Relaxed crystal structures

KAuTe (Pmma), relaxed in BEEF-vdW:
{"group": "Pmma", "cell": {"a": 8.257, "b": 5.236, "c": 5.436}, "sites": [["K", "2e", 0.25, 0, 0.2296], ["Au", "2b", 0, 0.5, 0], ["Te", "2f", 0.25, 0.5, 0.6964]]}

KBaN (F-43m), relaxed in r2SCAN:
{"group": "F-43m", "cell": {"a": 6.641}, "sites": [["N", "4a", 0, 0, 0], ["Ba", "4c", 0.25, 0.25, 0.25], ["K", "4d", 0.75, 0.75, 0.75]]}
